Relaxed structures: P63/mmc BN(0001) on P-3m1 CaCd2Sb2(0001)

13 cells of BN(0001) on 4 of CaCd2Sb2(0001), with [52-70] along [11-20]; the film is strained by +3.4% and +3.4% in the plane and +0.4% along its normal. The learned potential PET-MAD placed the film on the substrate, for up to three pairs of terminations. DFT then relaxed up to 6 Å on each side of the interface, with the rest of the substrate held and the rest of the film rigid, and the same atoms of each slab alone.

The interface (78 B, 12 Ca, 24 Cd, 78 N and 24 Sb atoms), relaxed in r2SCAN+rVV10:
216
Lattice="9.3315 0 0 -4.6658 8.0813 0 0 0 53.76" pbc="T T F"
Cd 2.331 1.348 6.747
Cd 6.997 1.348 6.747
Cd -0.002 5.389 6.747
Cd 4.664 5.389 6.747
Sb -0.002 2.697 7.29
Sb 4.663 2.697 7.29
Sb -2.335 6.738 7.29
Sb 2.33 6.738 7.29
Ca 0.001 0 9.254
Ca 4.666 0 9.254
Ca -2.332 4.041 9.254
Ca 2.333 4.041 9.254
Sb 2.333 1.347 11.025
Sb 6.999 1.347 11.025
Sb 0 5.388 11.025
Sb 4.666 5.388 11.025
Cd 0 2.694 12.039
Cd 4.666 2.694 12.039
Cd -2.333 6.734 12.039
Cd 2.333 6.734 12.039
Cd 2.333 1.347 14.003
Cd 6.999 1.347 14.003
Cd 0 5.388 14.003
Cd 4.666 5.388 14.003
Sb 0 2.694 15.018
Sb 4.666 2.694 15.018
Sb -2.333 6.734 15.018
Sb 2.333 6.734 15.018
Ca 0 0 16.811
Ca 4.666 0 16.811
Ca -2.333 4.041 16.811
Ca 2.333 4.041 16.811
Sb 2.333 1.347 18.604
Sb 6.999 1.347 18.604
Sb 0 5.388 18.604
Sb 4.666 5.388 18.604
Cd 0 2.694 19.618
Cd 4.666 2.694 19.618
Cd -2.333 6.734 19.618
Cd 2.333 6.734 19.618
Cd 2.333 1.347 21.582
Cd 6.999 1.347 21.582
Cd 0 5.388 21.582
Cd 4.666 5.388 21.582
Sb 0.006 2.69 22.59
Sb 4.67 2.691 22.59
Sb -2.326 6.731 22.587
Sb 2.34 6.73 22.593
Ca 4.661 -0.001 24.385
Ca 2.328 4.04 24.39
Ca 6.995 4.045 24.384
Ca -4.657 8.078 24.386
Sb 2.337 1.348 26.325
Sb 7.012 1.351 26.301
Sb -0.039 5.402 26.326
Sb 4.657 5.383 26.328
Cd 0.014 2.705 26.924
Cd 4.682 2.682 26.93
Cd 2.316 6.73 26.884
Cd -2.363 6.746 26.989
N 7.002 0.053 30.194
B 5.566 0.463 30.178
N 0.183 0.672 30.179
B 8.08 1.089 30.183
N 2.697 1.293 30.212
B 1.263 1.705 30.184
N 5.206 1.916 30.174
B 3.768 2.331 30.193
N 7.72 2.54 30.195
B 6.286 2.953 30.187
N 0.9 3.158 30.175
B -0.537 3.578 30.198
N 3.414 3.783 30.18
B 1.979 4.197 30.177
N 5.929 4.402 30.194
B 4.493 4.821 30.183
N -0.893 5.027 30.207
B -2.327 5.435 30.189
N 1.62 5.648 30.187
B 0.183 6.061 30.181
N 4.132 6.271 30.206
B 2.697 6.683 30.206
N -2.686 6.89 30.152
B -4.127 7.305 30.177
N -0.176 7.511 30.18
B -1.607 7.929 30.183
B 0.181 0.677 33.449
B 2.693 1.296 33.45
N 3.771 2.33 33.45
B 7.721 2.538 33.45
N -0.537 3.575 33.449
B -0.897 5.025 33.449
N -2.334 5.438 33.448
B 4.128 6.268 33.449
N 2.692 6.684 33.449
N -4.128 7.307 33.449
N -1.616 7.925 33.449
B 7.001 0.052 33.45
N 5.567 0.466 33.451
N 8.076 1.087 33.45
N 1.258 1.713 33.45
B 5.206 1.916 33.451
N 6.285 2.95 33.45
B 0.899 3.163 33.451
B 3.413 3.781 33.45
N 1.978 4.197 33.451
B 5.923 4.4 33.45
N 4.489 4.818 33.451
B 1.617 5.647 33.451
N 0.18 6.061 33.451
B -2.693 6.889 33.451
B -0.178 7.513 33.451
N 6.995 0.051 36.705
B 5.56 0.465 36.705
N 0.176 0.672 36.705
B 8.072 1.087 36.705
N 2.688 1.294 36.705
B 1.253 1.708 36.705
N 5.201 1.916 36.705
B 3.765 2.33 36.705
N 7.713 2.537 36.705
B 6.277 2.952 36.705
N 0.894 3.159 36.705
B -0.542 3.573 36.705
N 3.406 3.781 36.705
B 1.97 4.195 36.705
N 5.918 4.402 36.705
B 4.483 4.817 36.705
N -0.901 5.024 36.705
B -2.336 5.438 36.705
N 1.612 5.646 36.705
B 0.176 6.06 36.705
N 4.124 6.267 36.705
B 2.688 6.682 36.705
N -2.695 6.889 36.705
B -4.131 7.303 36.705
N -0.183 7.511 36.705
B -1.619 7.925 36.705
B 6.995 0.051 39.953
N 5.56 0.465 39.953
B 0.176 0.672 39.953
N 8.072 1.087 39.953
B 2.688 1.294 39.953
N 1.253 1.708 39.953
B 5.201 1.916 39.953
N 3.765 2.33 39.953
B 7.713 2.537 39.953
N 6.277 2.952 39.953
B 0.894 3.159 39.953
N -0.542 3.573 39.953
B 3.406 3.781 39.953
N 1.97 4.195 39.953
B 5.918 4.402 39.953
N 4.483 4.817 39.953
B -0.901 5.024 39.953
N -2.336 5.438 39.953
B 1.612 5.646 39.953
N 0.176 6.06 39.953
B 4.124 6.267 39.953
N 2.688 6.682 39.953
B -2.695 6.889 39.953
N -4.131 7.303 39.953
B -0.183 7.511 39.953
N -1.619 7.925 39.953
N 7 0.047 43.361
B 5.564 0.462 43.361
N 0.181 0.669 43.361
B 8.077 1.083 43.361
N 2.693 1.29 43.361
B 1.257 1.705 43.361
N 5.206 1.912 43.361
B 3.77 2.326 43.361
N 7.718 2.534 43.361
B 6.282 2.948 43.361
N 0.899 3.155 43.361
B -0.537 3.57 43.361
N 3.411 3.777 43.361
B 1.975 4.191 43.361
N 5.923 4.398 43.361
B 4.487 4.813 43.361
N -0.896 5.02 43.361
B -2.332 5.435 43.361
N 1.617 5.642 43.361
B 0.181 6.056 43.361
N 4.129 6.263 43.361
B 2.693 6.678 43.361
N -2.69 6.885 43.361
B -4.126 7.3 43.361
N -0.178 7.507 43.361
B -1.614 7.921 43.361
B 6.998 0.062 46.754
N 5.563 0.476 46.756
B 0.179 0.684 46.754
N 8.075 1.098 46.756
B 2.692 1.305 46.754
N 1.256 1.719 46.756
B 5.204 1.927 46.754
N 3.768 2.341 46.756
B 7.716 2.549 46.754
N 6.28 2.963 46.756
B 0.897 3.17 46.754
N -0.539 3.584 46.756
B 3.409 3.792 46.754
N 1.974 4.206 46.756
B 5.922 4.413 46.754
N 4.486 4.828 46.756
B -0.897 5.035 46.754
N -2.333 5.449 46.756
B 1.615 5.657 46.754
N 0.179 6.071 46.756
B 4.127 6.278 46.754
N 2.691 6.692 46.756
B -2.692 6.9 46.754
N -4.128 7.314 46.756
B -0.18 7.522 46.754
N -1.615 7.936 46.756

The strained slab of P63/mmc BN(0001) alone (78 B and 78 N atoms), relaxed in r2SCAN+rVV10:
156
Lattice="9.3315 0 0 -4.6658 8.0813 0 0 0 30.24" pbc="T T F"
N 7.009 0.056 6.694
B 5.574 0.471 6.696
N 0.19 0.678 6.694
B 8.086 1.093 6.696
N 2.702 1.3 6.694
B 1.267 1.715 6.696
N 5.215 1.921 6.694
B 3.779 2.336 6.696
N 7.727 2.543 6.694
B 6.291 2.958 6.696
N 0.907 3.165 6.694
B -0.528 3.579 6.696
N 3.42 3.786 6.694
B 1.985 4.201 6.696
N 5.932 4.408 6.694
B 4.497 4.823 6.696
N -0.887 5.03 6.694
B -2.322 5.444 6.696
N 1.625 5.651 6.694
B 0.19 6.066 6.696
N 4.138 6.273 6.694
B 2.702 6.687 6.696
N -2.682 6.895 6.694
B -4.117 7.309 6.696
N -0.169 7.516 6.694
B -1.604 7.931 6.696
B 6.996 0.049 10.086
N 5.56 0.464 10.086
B 0.177 0.671 10.086
N 8.072 1.085 10.086
B 2.689 1.293 10.086
N 1.253 1.708 10.086
B 5.202 1.914 10.086
N 3.765 2.329 10.086
B 7.714 2.536 10.086
N 6.278 2.95 10.086
B 0.895 3.158 10.086
N -0.542 3.572 10.086
B 3.407 3.779 10.086
N 1.971 4.194 10.086
B 5.919 4.401 10.086
N 4.483 4.816 10.086
B -0.9 5.022 10.086
N -2.336 5.437 10.086
B 1.613 5.644 10.086
N 0.176 6.058 10.086
B 4.125 6.266 10.086
N 2.689 6.68 10.086
B -2.694 6.888 10.086
N -4.13 7.302 10.086
B -0.182 7.509 10.086
N -1.618 7.924 10.086
N 6.995 0.054 13.495
B 5.56 0.468 13.495
N 0.176 0.675 13.495
B 8.072 1.09 13.495
N 2.688 1.297 13.495
B 1.253 1.711 13.495
N 5.201 1.919 13.495
B 3.765 2.333 13.495
N 7.713 2.54 13.495
B 6.277 2.955 13.495
N 0.894 3.162 13.495
B -0.542 3.576 13.495
N 3.406 3.783 13.495
B 1.971 4.198 13.495
N 5.919 4.405 13.495
B 4.483 4.819 13.495
N -0.901 5.027 13.495
B -2.336 5.441 13.495
N 1.612 5.648 13.495
B 0.176 6.063 13.495
N 4.124 6.27 13.495
B 2.689 6.684 13.495
N -2.695 6.892 13.495
B -4.131 7.306 13.495
N -0.183 7.513 13.495
B -1.618 7.928 13.495
B 6.995 0.054 16.744
N 5.56 0.468 16.744
B 0.176 0.675 16.744
N 8.072 1.09 16.744
B 2.688 1.297 16.744
N 1.253 1.711 16.744
B 5.201 1.919 16.744
N 3.765 2.333 16.744
B 7.713 2.54 16.744
N 6.277 2.955 16.744
B 0.894 3.162 16.744
N -0.542 3.576 16.744
B 3.406 3.783 16.744
N 1.971 4.198 16.744
B 5.919 4.405 16.744
N 4.483 4.819 16.744
B -0.901 5.027 16.744
N -2.336 5.441 16.744
B 1.612 5.648 16.744
N 0.176 6.063 16.744
B 4.124 6.27 16.744
N 2.689 6.684 16.744
B -2.695 6.892 16.744
N -4.131 7.306 16.744
B -0.183 7.513 16.744
N -1.618 7.928 16.744
N 7 0.05 20.151
B 5.564 0.464 20.151
N 0.181 0.671 20.151
B 8.077 1.086 20.151
N 2.694 1.293 20.151
B 1.258 1.708 20.151
N 5.206 1.915 20.151
B 3.77 2.329 20.151
N 7.718 2.536 20.151
B 6.282 2.951 20.151
N 0.899 3.158 20.151
B -0.537 3.573 20.151
N 3.411 3.78 20.151
B 1.975 4.194 20.151
N 5.924 4.401 20.151
B 4.488 4.816 20.151
N -0.895 5.023 20.151
B -2.332 5.438 20.151
N 1.617 5.644 20.151
B 0.181 6.059 20.151
N 4.129 6.266 20.151
B 2.693 6.681 20.151
N -2.69 6.888 20.151
B -4.126 7.302 20.151
N -0.178 7.509 20.151
B -1.614 7.924 20.151
B 6.999 0.065 23.544
N 5.563 0.479 23.546
B 0.179 0.686 23.544
N 8.075 1.101 23.546
B 2.692 1.308 23.544
N 1.256 1.722 23.546
B 5.204 1.93 23.544
N 3.768 2.344 23.546
B 7.716 2.551 23.544
N 6.281 2.966 23.546
B 0.897 3.173 23.544
N -0.539 3.587 23.546
B 3.41 3.795 23.544
N 1.974 4.209 23.546
B 5.922 4.416 23.544
N 4.486 4.83 23.546
B -0.897 5.038 23.544
N -2.333 5.452 23.546
B 1.615 5.66 23.544
N 0.179 6.074 23.546
B 4.127 6.281 23.544
N 2.692 6.695 23.546
B -2.692 6.903 23.544
N -4.128 7.317 23.546
B -0.179 7.524 23.544
N -1.615 7.939 23.546
